Relaxed surfaces of MgFeGe (P4/nmm)

Miller indices refer to the conventional cell with roughly a = 3.8 Å, c = 6.3 Å. A slab's termination, or an adsorbate's site, needn't be the most stable one. Unless it was free, the lattice is the bulk crystal's, which may come from another functional.

A (001) slab (4 Fe, 4 Ge and 4 Mg atoms, net moment 10.4 μB), relaxed in r2SCAN:
12
Lattice="3.8165 0 0 0 3.8165 0 0 0 25.365" pbc="T T F"
Mg 0.954 0.954 7.205
Ge 2.862 2.862 7.655
Fe 2.862 0.954 9.377
Fe 0.954 2.862 9.377
Ge 0.954 0.954 11.018
Mg 2.862 2.862 11.594
Mg 0.954 0.954 13.771
Ge 2.862 2.862 14.347
Fe 2.862 0.954 15.988
Fe 0.954 2.862 15.988
Ge 0.954 0.954 17.71
Mg 2.862 2.862 18.16
